Relaxed structures from a DFT study of interstitial H in amorphous In-Ga-Zn oxide (In:Ga:Zn = 5:1:6)

They can include metastable forms and reference structures, such as a clean host or a free molecule. Learned potentials proposed many of the starting structures, and made any amorphous part.

A periodic cell (Ga6HIn30O90Zn36, charge +1), relaxed in r2SCAN:
163
Lattice="12.7285 0 0 0 12.7285 0 0 0 12.7285" pbc="T T T"
O 8.257 3.014 0.006
O 5.274 7.14 0.244
In 4.859 4.99 0.29
O 0.137 5.413 0.334
Ga 12.474 7.25 0.259
O 11.751 2.393 0.412
Zn 11.286 4.316 0.403
O 8.303 5.941 0.363
In 6.984 10.481 0.457
Zn 4.018 1.168 0.934
Zn 9.263 7.44 1.027
O 11.811 9.943 0.981
O 2.783 5.575 1.128
O 3.346 8.955 1.17
O 2.128 1.149 1.362
O 9.757 0.895 1.465
In 10.689 11.691 1.457
Zn 1.315 12.047 1.517
O 5.823 1.325 1.712
O 8.619 11.081 1.72
In 8.263 4.317 1.792
Zn 5.147 8.347 1.807
O 0.489 7.708 1.909
In 7.794 0.501 1.984
O 10.319 4.119 2.073
O 6.04 4.556 2.051
O 12.346 0.101 2.279
In 1.037 5.553 2.326
O 6.197 9.861 2.273
In 11.271 2.116 2.492
Zn 1.91 8.952 2.459
O 9.97 8.047 2.706
Zn 11.807 8.894 2.798
O 0.313 3.37 2.896
O 7.893 2.587 3.021
Zn 8.847 9.666 3.038
O 1.472 10.796 3.018
In 1.866 2.021 3.298
In 5.749 2.742 3.353
O 5.163 7.195 3.376
Ga 6.264 5.764 3.489
O 8.103 5.774 3.456
O 3.685 2.906 3.658
O 12.107 6.125 3.699
O 10.558 10.927 3.652
O 4.585 12.137 3.895
Zn 12.632 11.921 4.01
O 7.635 12.483 3.98
In 10.055 6.275 4.089
O 1.835 5.511 4.242
In 6.222 10.699 4.239
O 2.301 8.355 4.3
O 10.498 1.454 4.376
H 7.12 0.485 4.466
Zn 9.172 2.941 4.468
In 2.959 11.053 4.457
Zn 9.575 12.496 4.517
O 1.603 0.343 4.571
Ga 4.021 7.827 4.684
O 5.535 4.608 4.774
Zn 0.732 7.234 4.83
O 12.381 8.971 4.81
O 8.007 9.573 4.761
In 12.636 4.375 4.87
O 4.578 9.554 5.022
O 6.187 1.58 5.077
O 10.564 4.332 5.1
In 3.303 4.406 5.113
O 1.418 2.976 5.426
Zn 4.807 0.35 5.586
In 10.53 9.891 5.594
O 9.993 7.663 5.777
O 12.219 11.557 5.889
O 4.057 6.583 6.039
O 8.271 3.464 6.109
Ga 1.61 1.284 6.182
Zn 8.103 8.262 6.193
O 5.94 11.547 6.31
O 0.185 5.982 6.429
O 9.552 11.722 6.356
In 0.731 9.988 6.49
Ga 7.016 2.259 6.56
O 2.631 11.039 6.579
In 5.771 5.285 6.75
O 3.414 1.089 6.778
Zn 10.049 3.665 6.904
O 7.397 6.636 7.038
Zn 4.668 10.235 6.998
In 11.199 0.247 7.197
O 3.168 4.311 7.221
In 11.388 7.116 7.323
O 5.816 3.275 7.503
Zn 3.111 7.572 7.465
O 11.45 9.281 7.516
In 7.696 11.537 7.473
O 7.613 0.901 7.649
O 0.445 1.022 7.554
Zn 1.397 5.073 7.649
O 1.456 8.553 7.682
O 7.783 9.448 7.731
Zn 3.981 2.605 7.818
O 10.396 2.056 7.926
O 10.301 5.328 7.969
O 4.61 8.653 8.033
Zn 3.159 12.27 8.123
Zn 8.398 5.658 8.432
Zn 6.279 7.703 8.373
O 0.424 3.854 8.848
O 5.586 5.817 8.76
O 2.196 6.439 8.881
O 4.589 11.328 9.048
O 10.981 11.874 8.967
In 8.657 1.822 9.174
Ga 11.259 10.089 9.187
O 8.124 3.852 9.339
O 2.576 0.748 9.512
In 0.862 1.939 9.463
In 3.758 5.267 9.464
O 11.956 6.946 9.459
O 4.186 3.246 9.637
Zn 6.151 3.627 9.623
In 11.554 4.833 9.597
Zn 8.015 9.557 9.694
In 1.233 8.175 9.765
O 7.608 11.53 9.776
Zn 4.716 9.478 9.898
O 9.895 9.27 10.146
O 8.597 6.521 10.232
O 6.457 8.487 10.166
O 0.048 9.899 10.222
O 6.587 1.612 10.352
Zn 10.307 7.364 10.49
In 5.68 12.32 10.555
Zn 11.326 12.611 10.722
O 9.719 1.127 10.794
O 3.14 8.886 10.837
O 0.298 0.635 11.058
Zn 3.533 2.216 11.09
Zn 2.18 12.475 11.12
O 10.573 4.364 11.303
In 8.483 4.639 11.323
Zn 8.667 12.237 11.267
O 1.706 2.944 11.431
O 6.333 4.906 11.397
O 3.364 5.607 11.429
In 6.97 7.148 11.677
O 4.051 0.408 11.803
O 1.02 7.952 11.911
O 5.361 10.577 11.85
O 10.314 11.486 12.026
Zn 10.1 9.553 12.179
Zn 0.333 9.961 12.159
Zn 1.877 4.627 12.29
In 6.436 2.028 12.395
In 3.093 7.434 12.436
O 10.786 7.604 12.411
Zn 3.549 10.284 12.41
Zn 9.949 1.948 12.503
O 1.816 11.209 12.532
O 8.203 8.816 12.61
O 7.247 12.639 12.586
Zn 0.745 1.783 12.673
O 4.546 2.937 12.696

A periodic cell (Ga6HIn30O90Zn36, charge +1), relaxed in HSE06:
163
Lattice="12.7285 0 0 0 12.7285 0 0 0 12.7285" pbc="T T T"
O 5.281 7.135 0.242
In 4.879 4.995 0.285
Ga 12.476 7.248 0.254
O 11.735 2.375 0.402
Zn 11.29 4.3 0.395
O 0.132 5.413 0.352
O 8.301 5.935 0.365
In 6.981 10.489 0.468
Zn 4.011 1.186 0.925
Zn 9.261 7.44 1.022
O 11.798 9.945 0.974
O 2.781 5.584 1.133
O 3.341 8.939 1.162
O 2.121 1.152 1.377
O 9.744 0.879 1.46
In 10.67 11.681 1.452
Zn 1.315 12.045 1.527
O 5.824 1.333 1.711
O 8.618 11.068 1.736
In 8.261 4.313 1.786
Zn 5.145 8.344 1.808
O 0.481 7.717 1.903
In 7.79 0.504 1.992
O 10.304 4.077 2.053
O 6.042 4.564 2.056
O 6.128 9.912 2.247
O 12.324 0.067 2.274
In 1.039 5.579 2.323
In 11.266 2.097 2.474
Zn 1.923 8.946 2.473
O 9.963 8.033 2.715
Zn 11.792 8.881 2.791
O 0.299 3.348 2.89
O 7.88 2.592 3.007
O 1.497 10.797 3.036
Zn 8.859 9.666 3.075
In 1.864 2.036 3.301
In 5.75 2.744 3.349
O 5.207 7.216 3.393
Ga 6.279 5.764 3.493
O 8.12 5.756 3.46
O 3.688 2.902 3.656
O 12.101 6.125 3.69
O 10.55 10.893 3.681
O 4.593 12.158 3.911
Zn 12.637 11.915 4.014
O 7.631 12.486 3.975
In 10.057 6.282 4.104
O 1.816 5.463 4.227
In 6.193 10.697 4.225
O 10.485 1.445 4.339
O 2.305 8.276 4.27
Zn 9.18 2.945 4.446
H 7.127 0.483 4.458
In 2.958 11.116 4.464
Zn 9.572 12.485 4.527
O 1.601 0.358 4.566
Ga 4.031 7.835 4.676
O 7.92 9.544 4.734
In 12.638 4.37 4.843
O 5.528 4.623 4.775
Zn 0.73 7.217 4.832
O 12.41 8.976 4.832
O 4.53 9.579 5.005
O 6.198 1.6 5.076
O 10.581 4.339 5.095
In 3.304 4.402 5.091
O 1.403 2.971 5.416
Zn 4.837 0.362 5.603
In 10.584 9.897 5.622
O 9.998 7.68 5.781
O 12.236 11.546 5.905
O 4.066 6.603 6.036
O 8.3 3.442 6.101
Ga 1.612 1.294 6.179
Zn 8.096 8.277 6.196
O 5.945 11.544 6.312
O 0.18 5.981 6.429
O 9.566 11.708 6.366
In 0.752 9.976 6.501
Ga 7.026 2.271 6.557
O 2.618 11.054 6.568
In 5.744 5.306 6.748
O 3.414 1.099 6.777
Zn 10.068 3.651 6.894
O 7.384 6.636 7.046
Zn 4.654 10.24 6.985
In 11.218 0.225 7.218
O 3.166 4.319 7.177
In 11.383 7.1 7.321
O 5.833 3.298 7.493
Zn 3.131 7.573 7.48
O 11.47 9.259 7.528
In 7.696 11.545 7.466
O 0.449 1.032 7.551
O 7.608 0.906 7.652
Zn 1.396 5.063 7.654
O 1.492 8.579 7.712
O 7.806 9.473 7.728
Zn 3.992 2.637 7.794
O 10.394 2.027 7.913
O 10.302 5.318 7.968
O 4.625 8.668 8.032
Zn 3.159 12.291 8.128
Zn 8.397 5.647 8.434
Zn 6.276 7.699 8.386
O 5.559 5.826 8.748
O 0.412 3.847 8.867
O 2.206 6.43 8.885
O 11.019 11.852 8.971
O 4.573 11.34 9.059
In 8.665 1.823 9.16
Ga 11.272 10.067 9.196
O 8.124 3.837 9.352
O 11.944 6.932 9.448
O 2.567 0.765 9.515
In 0.862 1.939 9.462
In 3.764 5.28 9.492
O 4.182 3.268 9.621
Zn 6.151 3.618 9.622
In 11.547 4.836 9.594
Zn 8.013 9.568 9.686
In 1.246 8.169 9.77
O 7.597 11.538 9.773
Zn 4.716 9.482 9.896
O 9.897 9.269 10.147
O 8.595 6.512 10.235
O 6.464 8.484 10.172
O 0.051 9.868 10.232
O 6.566 1.598 10.369
Zn 10.303 7.364 10.496
In 5.67 12.32 10.55
Zn 11.317 12.612 10.725
O 9.706 1.129 10.781
O 3.148 8.869 10.845
O 0.292 0.647 11.046
Zn 3.543 2.233 11.081
Zn 2.18 12.494 11.131
O 10.566 4.381 11.292
In 8.477 4.644 11.325
Zn 8.652 12.248 11.265
O 1.715 2.948 11.442
O 6.336 4.933 11.389
O 3.373 5.607 11.445
In 6.973 7.15 11.678
O 4.049 0.423 11.8
O 1.029 7.928 11.905
O 5.37 10.599 11.851
O 10.302 11.492 12.028
Zn 10.091 9.556 12.176
Zn 0.351 9.952 12.166
Zn 1.883 4.629 12.305
In 6.437 2.01 12.402
In 3.098 7.427 12.442
O 10.79 7.603 12.415
Zn 3.558 10.271 12.415
Zn 9.922 1.941 12.505
O 1.823 11.212 12.536
O 8.19 8.821 12.619
O 7.255 12.64 12.614
Zn 0.738 1.792 12.666
O 4.569 2.951 12.689
O 8.238 3.02 12.722

A periodic cell (Ga6In30O90Zn36), relaxed in r2SCAN:
162
Lattice="12.7285 0 0 0 12.7285 0 0 0 12.7285" pbc="T T T"
O 8.239 2.982 0.033
O 5.232 7.12 0.24
In 4.825 4.989 0.317
O 0.093 5.447 0.344
Ga 12.451 7.303 0.298
O 11.732 2.371 0.428
Zn 11.278 4.299 0.428
O 8.329 5.888 0.376
In 7.032 10.441 0.448
Zn 3.982 1.193 0.929
Zn 9.204 7.454 1.015
O 2.753 5.573 1.133
O 12.118 10.089 1.091
O 3.364 8.974 1.184
O 2.103 1.123 1.337
O 9.019 10.495 1.302
In 10.769 11.686 1.446
O 9.743 0.83 1.5
Zn 1.271 11.986 1.491
O 5.774 1.386 1.71
In 8.258 4.32 1.812
Zn 5.179 8.356 1.791
O 0.491 7.708 1.946
In 7.746 0.651 2.064
O 10.31 4.074 2.096
O 6.028 4.562 2.063
O 12.375 0.151 2.32
In 1.014 5.553 2.336
O 6.331 9.797 2.278
In 11.263 2.094 2.52
Zn 1.897 8.974 2.458
O 10.016 7.972 2.692
Zn 11.799 8.971 2.812
O 0.306 3.366 2.909
Zn 8.859 9.632 3.015
O 1.499 10.813 3.044
O 7.874 2.614 3.061
In 1.841 1.989 3.275
In 5.708 2.767 3.383
O 5.151 7.193 3.356
Ga 6.258 5.773 3.498
O 8.095 5.768 3.477
O 3.632 2.952 3.585
O 10.649 10.859 3.616
O 7.828 12.108 3.628
O 12.115 6.097 3.716
O 4.603 12.13 3.868
Zn 12.643 11.906 4.019
In 10.065 6.267 4.087
O 1.84 5.546 4.245
In 6.31 10.754 4.216
O 2.326 8.402 4.316
O 10.482 1.41 4.401
Zn 9.178 2.907 4.507
In 2.999 11.03 4.459
Zn 9.516 12.454 4.458
O 1.615 0.351 4.583
Ga 4.044 7.85 4.679
O 5.506 4.633 4.783
Zn 0.744 7.243 4.825
O 8.126 9.53 4.786
In 12.639 4.372 4.887
O 12.388 8.95 4.854
O 4.66 9.562 4.991
O 6.072 1.701 5.121
O 10.568 4.31 5.111
In 3.285 4.402 5.091
O 1.432 2.996 5.446
Zn 4.856 0.338 5.551
In 10.493 9.87 5.58
O 10.008 7.614 5.798
O 12.223 11.559 5.894
O 4.053 6.612 6.04
O 8.283 3.449 6.137
Ga 1.63 1.293 6.183
Zn 8.125 8.225 6.213
O 5.981 11.55 6.296
O 9.548 11.732 6.328
O 0.194 5.976 6.443
In 0.717 9.993 6.499
Ga 7.007 2.253 6.559
O 2.646 11.014 6.576
O 3.431 1.084 6.774
In 5.726 5.283 6.771
Zn 10.059 3.67 6.924
O 7.382 6.617 7.047
Zn 4.706 10.235 6.958
In 11.191 0.257 7.154
O 3.203 4.323 7.208
In 11.407 7.125 7.338
Zn 3.076 7.582 7.45
O 0.442 1.041 7.54
O 11.404 9.289 7.529
In 7.725 11.539 7.473
O 5.85 3.292 7.556
Zn 1.414 5.062 7.643
O 7.594 0.897 7.669
O 1.412 8.541 7.689
O 7.777 9.45 7.737
Zn 4.011 2.604 7.803
O 10.398 2.051 7.935
O 10.311 5.329 7.985
O 4.58 8.666 8
Zn 3.178 12.269 8.101
Zn 6.253 7.716 8.329
Zn 8.403 5.651 8.443
O 5.566 5.838 8.779
O 0.425 3.872 8.857
O 2.189 6.44 8.88
O 10.967 11.887 8.932
O 4.6 11.328 9.038
In 8.659 1.815 9.18
Ga 11.22 10.101 9.204
In 0.869 1.95 9.443
O 8.131 3.844 9.369
O 2.588 0.755 9.492
In 3.746 5.272 9.482
O 11.934 6.969 9.492
O 4.179 3.251 9.632
Zn 6.152 3.631 9.633
In 11.558 4.858 9.62
Zn 7.974 9.547 9.712
In 1.212 8.169 9.776
O 7.631 11.534 9.824
Zn 4.68 9.474 9.866
O 6.401 8.477 10.119
O 8.604 6.504 10.236
O 9.854 9.309 10.184
O 0.043 9.908 10.196
O 6.593 1.591 10.379
Zn 10.281 7.416 10.546
In 5.692 12.307 10.545
Zn 11.347 12.646 10.666
O 9.716 1.137 10.807
O 3.13 8.882 10.837
O 0.316 0.655 11.033
Zn 3.517 2.234 11.088
Zn 2.207 12.492 11.099
O 10.583 4.365 11.321
In 8.494 4.622 11.348
Zn 8.715 12.229 11.326
O 1.69 2.961 11.435
O 6.322 4.9 11.404
O 3.335 5.613 11.438
In 6.891 7.088 11.606
O 4.088 0.438 11.791
O 1.008 7.949 11.919
O 5.382 10.597 11.864
O 10.445 11.51 11.986
Zn 0.319 10.001 12.116
Zn 1.835 4.647 12.294
Zn 9.903 9.624 12.269
In 6.408 2.008 12.405
Zn 3.569 10.288 12.405
Zn 9.928 1.907 12.543
In 3.07 7.443 12.456
O 10.775 7.737 12.454
O 8.04 8.652 12.501
O 1.856 11.228 12.489
Zn 0.73 1.776 12.665
O 4.524 2.956 12.683
O 7.329 12.604 12.712

A periodic cell (Ga6In30O90Zn36), relaxed in HSE06:
162
Lattice="12.7285 0 0 0 12.7285 0 0 0 12.7285" pbc="T T T"
O 8.221 2.988 0.023
O 7.332 12.602 0.008
O 5.239 7.114 0.236
In 4.846 4.993 0.309
Ga 12.456 7.292 0.293
O 11.717 2.351 0.418
Zn 11.28 4.281 0.422
O 0.09 5.44 0.363
O 8.332 5.877 0.38
In 7.033 10.447 0.456
Zn 3.976 1.21 0.919
Zn 9.205 7.449 1.012
O 2.753 5.577 1.137
O 12.1 10.085 1.086
O 3.356 8.954 1.175
O 9.015 10.48 1.318
O 2.096 1.127 1.351
In 10.751 11.674 1.441
O 9.729 0.813 1.496
Zn 1.272 11.985 1.501
O 5.775 1.397 1.709
In 8.258 4.315 1.808
Zn 5.173 8.349 1.791
O 0.486 7.709 1.939
In 7.74 0.656 2.08
O 10.296 4.031 2.079
O 6.028 4.571 2.068
O 6.265 9.842 2.249
O 12.352 0.119 2.313
In 1.017 5.572 2.333
In 11.258 2.072 2.503
Zn 1.908 8.964 2.472
O 10.011 7.956 2.7
Zn 11.787 8.957 2.802
O 0.293 3.345 2.905
Zn 8.88 9.628 3.045
O 7.858 2.619 3.051
O 1.519 10.811 3.058
In 1.84 2.004 3.274
In 5.706 2.773 3.377
O 5.194 7.213 3.374
Ga 6.272 5.772 3.503
O 8.109 5.75 3.482
O 3.633 2.947 3.585
O 10.636 10.826 3.644
O 7.813 12.121 3.637
O 12.11 6.094 3.708
O 4.615 12.155 3.876
Zn 12.648 11.903 4.023
In 10.067 6.272 4.1
O 1.824 5.504 4.233
In 6.295 10.752 4.197
O 2.326 8.335 4.295
O 10.467 1.403 4.364
Zn 9.185 2.912 4.487
In 3.004 11.092 4.454
Zn 9.51 12.439 4.468
O 1.61 0.369 4.574
Ga 4.052 7.859 4.671
O 5.495 4.652 4.785
Zn 0.742 7.225 4.828
O 8.042 9.51 4.759
In 12.64 4.369 4.862
O 12.414 8.953 4.874
O 4.616 9.591 4.964
O 6.063 1.743 5.13
O 10.584 4.317 5.108
In 3.284 4.395 5.073
O 1.418 2.995 5.439
Zn 4.887 0.352 5.56
In 10.548 9.874 5.608
O 10.012 7.633 5.798
O 12.239 11.544 5.909
O 4.064 6.638 6.04
O 8.311 3.428 6.131
Ga 1.63 1.304 6.179
Zn 8.119 8.242 6.211
O 5.982 11.549 6.295
O 9.563 11.714 6.34
O 0.188 5.976 6.445
In 0.746 9.979 6.498
Ga 7.014 2.272 6.562
O 2.639 11.035 6.555
O 3.429 1.097 6.772
In 5.703 5.308 6.767
Zn 10.08 3.651 6.915
Zn 4.686 10.241 6.933
O 7.374 6.618 7.054
In 11.211 0.228 7.18
O 3.2 4.332 7.169
In 11.396 7.106 7.336
O 0.446 1.047 7.535
Zn 3.099 7.587 7.468
O 11.424 9.262 7.541
In 7.722 11.547 7.458
O 5.865 3.322 7.551
Zn 1.41 5.053 7.649
O 7.592 0.904 7.668
O 1.456 8.58 7.724
O 7.794 9.473 7.732
Zn 4.021 2.636 7.779
O 10.398 2.018 7.923
O 10.31 5.315 7.984
O 4.596 8.689 7.997
Zn 3.181 12.294 8.104
Zn 6.253 7.722 8.337
Zn 8.401 5.639 8.445
O 5.536 5.859 8.763
O 0.412 3.863 8.873
O 2.196 6.433 8.882
O 11.007 11.861 8.941
O 4.58 11.344 9.058
In 8.669 1.813 9.167
Ga 11.236 10.076 9.213
In 0.866 1.947 9.44
O 8.132 3.826 9.383
O 2.578 0.775 9.495
In 3.752 5.287 9.504
O 11.924 6.952 9.481
O 4.176 3.275 9.616
Zn 6.153 3.62 9.634
In 11.55 4.857 9.617
Zn 7.975 9.564 9.702
In 1.221 8.162 9.781
O 7.619 11.544 9.82
Zn 4.68 9.48 9.862
O 6.41 8.48 10.124
O 8.601 6.495 10.239
O 9.856 9.304 10.184
O 0.044 9.875 10.214
O 6.576 1.577 10.395
In 5.681 12.307 10.546
Zn 10.277 7.413 10.55
Zn 11.336 12.639 10.677
O 9.704 1.137 10.797
O 3.14 8.864 10.845
O 0.309 0.663 11.021
Zn 3.528 2.251 11.076
Zn 2.207 12.508 11.108
O 10.576 4.383 11.312
Zn 8.696 12.241 11.324
O 1.698 2.961 11.446
In 8.488 4.627 11.351
O 6.327 4.931 11.393
O 3.342 5.613 11.45
In 6.896 7.098 11.605
O 4.083 0.453 11.789
O 1.018 7.922 11.915
O 5.39 10.617 11.869
O 10.421 11.511 11.992
Zn 0.346 9.988 12.131
Zn 1.843 4.646 12.307
Zn 9.904 9.62 12.27
In 6.411 1.99 12.413
Zn 3.578 10.274 12.412
Zn 9.902 1.898 12.547
In 3.077 7.434 12.458
O 10.782 7.731 12.458
O 8.033 8.655 12.511
O 1.865 11.23 12.495
Zn 0.722 1.783 12.658
O 4.55 2.969 12.672

A periodic cell (Ga6HIn30O90Zn36, charge +1), relaxed in r2SCAN:
163
Lattice="12.7285 0 0 0 12.7285 0 0 0 12.7285" pbc="T T T"
O 4.377 2.929 0.019
O 8.329 2.994 0.044
O 5.313 7.101 0.189
In 4.823 4.97 0.309
O 0.148 5.4 0.332
O 8.25 5.957 0.343
Ga 12.481 7.235 0.251
O 11.762 2.403 0.414
Zn 11.283 4.319 0.392
In 6.991 10.518 0.474
Zn 4.024 1.142 0.92
Zn 9.291 7.404 1.04
O 11.793 9.917 0.958
O 2.784 5.595 1.116
O 3.366 8.922 1.149
O 2.122 1.125 1.356
O 9.776 0.89 1.463
In 10.691 11.684 1.451
Zn 1.317 12.031 1.512
O 5.844 1.393 1.646
O 8.63 11.089 1.729
In 8.275 4.315 1.793
Zn 5.16 8.317 1.78
In 7.79 0.547 1.916
O 0.492 7.704 1.9
O 6.043 4.55 2.047
O 10.334 4.155 2.078
O 12.348 0.086 2.272
In 1.041 5.549 2.324
O 6.208 9.829 2.265
Zn 1.931 8.931 2.445
In 11.278 2.117 2.488
O 9.982 8.031 2.709
Zn 11.816 8.886 2.798
O 0.322 3.361 2.897
O 7.902 2.595 3.026
Zn 8.855 9.655 3.025
O 1.48 10.772 3.005
In 1.873 2.003 3.286
In 5.754 2.739 3.34
O 8.107 5.779 3.443
O 5.155 7.173 3.355
Ga 6.269 5.753 3.492
O 10.575 10.909 3.643
O 3.691 2.891 3.65
O 12.12 6.115 3.699
O 4.588 12.128 3.869
O 7.629 12.491 3.921
Zn 12.63 11.904 4.001
In 10.067 6.257 4.085
O 1.845 5.499 4.238
In 6.235 10.697 4.218
O 2.312 8.34 4.289
H 7.123 0.483 4.423
O 10.504 1.443 4.367
In 2.965 11.04 4.447
Zn 9.183 2.929 4.473
Zn 9.564 12.486 4.478
O 1.605 0.325 4.559
Ga 4.033 7.82 4.675
O 5.538 4.605 4.782
Zn 0.739 7.227 4.828
O 12.385 8.959 4.81
O 8.017 9.568 4.75
In 12.648 4.363 4.869
O 4.593 9.546 5.008
O 6.184 1.581 5.065
O 10.575 4.323 5.104
In 3.31 4.387 5.101
O 1.432 2.963 5.425
Zn 4.81 0.341 5.563
In 10.526 9.886 5.589
O 9.986 7.651 5.77
O 12.221 11.543 5.883
O 4.072 6.592 6.046
O 8.271 3.47 6.103
Ga 1.606 1.262 6.171
Zn 8.1 8.259 6.192
O 5.946 11.544 6.287
O 9.547 11.73 6.328
O 0.184 5.977 6.425
Ga 7.015 2.263 6.544
In 0.734 9.98 6.486
O 2.643 11.019 6.57
O 3.412 1.065 6.76
In 5.75 5.287 6.769
Zn 10.046 3.666 6.908
Zn 4.689 10.22 6.981
O 7.377 6.641 7.054
In 11.191 0.239 7.177
O 3.182 4.319 7.212
In 11.379 7.107 7.316
O 0.432 1.015 7.536
O 5.805 3.265 7.495
Zn 3.12 7.575 7.472
O 11.446 9.269 7.508
In 7.695 11.552 7.462
O 7.61 0.911 7.638
Zn 1.4 5.072 7.639
O 1.456 8.541 7.675
O 7.809 9.466 7.713
Zn 3.961 2.585 7.791
O 10.399 2.051 7.918
O 10.282 5.334 7.976
O 4.623 8.652 8.038
Zn 3.189 12.252 8.122
Zn 8.374 5.637 8.438
Zn 6.273 7.681 8.404
O 0.415 3.84 8.816
O 5.605 5.782 8.813
O 2.205 6.428 8.88
O 10.972 11.856 8.947
O 4.628 11.343 9.055
In 8.666 1.81 9.168
Ga 11.253 10.072 9.18
O 8.129 3.841 9.328
In 0.847 1.923 9.449
O 2.549 0.716 9.493
In 3.749 5.222 9.452
O 11.945 6.937 9.454
O 4.142 3.196 9.614
Zn 6.137 3.53 9.582
In 11.557 4.819 9.586
Zn 8.036 9.592 9.664
In 1.226 8.165 9.753
O 7.627 11.547 9.761
Zn 4.723 9.505 9.895
O 6.478 8.52 10.161
O 9.9 9.244 10.151
O 0.047 9.892 10.21
O 8.539 6.51 10.262
O 6.591 1.594 10.364
Zn 10.29 7.331 10.491
In 5.702 12.331 10.606
Zn 11.328 12.59 10.702
O 9.739 1.125 10.78
O 3.142 8.883 10.817
O 0.292 0.62 11.057
Zn 3.489 2.191 11.088
Zn 2.164 12.449 11.107
O 10.561 4.41 11.298
In 8.458 4.617 11.325
Zn 8.669 12.25 11.273
O 1.662 2.945 11.397
O 3.381 5.588 11.418
O 6.313 4.434 11.497
In 7.054 7.295 11.728
O 4.017 0.38 11.794
O 1.02 7.939 11.895
O 5.365 10.552 11.858
O 10.32 11.486 12.018
Zn 0.332 9.946 12.148
Zn 10.137 9.547 12.184
In 6.383 2.265 12.343
Zn 1.884 4.609 12.284
In 3.098 7.424 12.399
O 10.784 7.567 12.409
Zn 3.55 10.279 12.404
Zn 9.978 1.927 12.493
O 1.811 11.184 12.529
O 7.232 12.62 12.565
Zn 0.75 1.769 12.667
O 8.243 8.853 12.654

A periodic cell (Ga6HIn30O90Zn36, charge +1), relaxed in HSE06:
163
Lattice="12.7285 0 0 0 12.7285 0 0 0 12.7285" pbc="T T T"
O 4.38 2.948 0.016
O 8.316 3.001 0.039
O 5.326 7.095 0.182
Ga 12.484 7.231 0.246
In 4.834 4.978 0.309
O 8.247 5.953 0.343
O 11.745 2.385 0.405
Zn 11.288 4.304 0.384
O 0.147 5.399 0.353
In 6.992 10.524 0.485
Zn 4.015 1.161 0.908
Zn 9.293 7.404 1.036
O 11.781 9.919 0.951
O 2.785 5.602 1.12
O 3.361 8.903 1.141
O 2.112 1.126 1.369
In 10.673 11.673 1.444
O 9.762 0.874 1.457
Zn 1.314 12.028 1.521
O 5.849 1.41 1.633
O 8.637 11.067 1.746
In 8.276 4.313 1.79
Zn 5.158 8.313 1.78
In 7.783 0.552 1.914
O 0.485 7.712 1.893
O 10.322 4.118 2.062
O 6.043 4.558 2.051
O 6.139 9.878 2.238
O 12.326 0.052 2.266
In 1.045 5.575 2.321
In 11.27 2.099 2.471
Zn 1.943 8.925 2.459
O 9.978 8.015 2.718
Zn 11.803 8.873 2.794
O 0.308 3.336 2.894
O 7.889 2.603 3.013
O 1.505 10.773 3.022
Zn 8.869 9.652 3.064
In 1.871 2.016 3.286
In 5.755 2.741 3.333
O 8.122 5.762 3.448
O 5.197 7.192 3.37
Ga 6.282 5.752 3.497
O 3.694 2.882 3.648
O 12.116 6.115 3.692
O 10.571 10.876 3.675
O 4.596 12.152 3.882
O 7.624 12.497 3.908
Zn 12.632 11.896 4.005
In 10.069 6.263 4.1
O 1.831 5.454 4.223
In 6.208 10.696 4.201
O 10.49 1.436 4.33
O 2.316 8.264 4.261
H 7.129 0.486 4.408
Zn 9.188 2.932 4.452
In 2.966 11.104 4.451
Zn 9.559 12.474 4.483
O 1.599 0.341 4.553
Ga 4.042 7.827 4.667
O 7.93 9.54 4.724
In 12.65 4.358 4.842
O 5.528 4.621 4.784
Zn 0.738 7.21 4.833
O 12.414 8.963 4.832
O 4.547 9.572 4.987
O 6.194 1.602 5.062
O 10.592 4.33 5.099
In 3.31 4.378 5.08
O 1.42 2.96 5.416
Zn 4.84 0.354 5.578
In 10.58 9.892 5.619
O 9.992 7.665 5.774
O 12.24 11.531 5.9
O 4.085 6.617 6.047
O 8.3 3.448 6.097
Ga 1.608 1.272 6.168
Zn 8.093 8.273 6.195
O 5.951 11.542 6.289
O 9.561 11.72 6.335
O 0.179 5.974 6.426
Ga 7.024 2.275 6.542
In 0.759 9.97 6.494
O 2.635 11.036 6.557
O 3.412 1.076 6.758
In 5.724 5.307 6.769
Zn 10.066 3.652 6.897
Zn 4.676 10.224 6.963
O 7.365 6.639 7.065
In 11.21 0.215 7.198
O 3.183 4.327 7.171
In 11.374 7.089 7.314
O 0.435 1.025 7.531
O 5.821 3.286 7.487
Zn 3.141 7.579 7.487
O 11.466 9.245 7.52
In 7.696 11.561 7.455
O 7.604 0.918 7.644
Zn 1.398 5.062 7.643
O 1.494 8.571 7.706
O 7.837 9.492 7.706
Zn 3.972 2.614 7.768
O 10.399 2.022 7.902
O 10.282 5.321 7.976
O 4.64 8.671 8.039
Zn 3.195 12.275 8.128
Zn 8.372 5.624 8.439
Zn 6.266 7.674 8.421
O 0.402 3.834 8.834
O 5.577 5.791 8.803
O 2.212 6.42 8.88
O 11.009 11.832 8.95
O 4.613 11.36 9.075
In 8.679 1.812 9.152
Ga 11.265 10.048 9.189
O 8.129 3.825 9.341
In 0.846 1.923 9.447
O 11.931 6.923 9.444
O 2.539 0.735 9.495
In 3.75 5.232 9.475
O 4.136 3.216 9.599
Zn 6.136 3.512 9.585
In 11.551 4.823 9.584
Zn 8.035 9.605 9.653
In 1.239 8.16 9.757
O 7.617 11.556 9.756
Zn 4.725 9.514 9.896
O 6.488 8.519 10.168
O 9.899 9.241 10.153
O 0.047 9.86 10.223
O 8.529 6.5 10.269
O 6.571 1.583 10.391
Zn 10.282 7.33 10.498
In 5.694 12.331 10.614
Zn 11.32 12.588 10.704
O 9.727 1.126 10.766
O 3.149 8.868 10.823
O 0.286 0.631 11.042
Zn 3.492 2.206 11.076
Zn 2.164 12.464 11.114
O 10.555 4.426 11.288
In 8.452 4.618 11.328
Zn 8.655 12.259 11.27
O 1.664 2.95 11.406
O 3.387 5.592 11.431
O 6.314 4.428 11.498
In 7.063 7.306 11.733
O 4.011 0.395 11.791
O 1.028 7.913 11.889
O 5.372 10.569 11.861
O 10.311 11.491 12.019
Zn 10.13 9.551 12.182
Zn 0.35 9.936 12.156
In 6.376 2.283 12.346
Zn 1.892 4.61 12.297
In 3.104 7.42 12.399
O 10.789 7.565 12.413
Zn 3.558 10.267 12.413
Zn 9.953 1.918 12.493
O 1.818 11.185 12.533
O 7.243 12.602 12.591
Zn 0.74 1.776 12.658
O 8.234 8.855 12.663
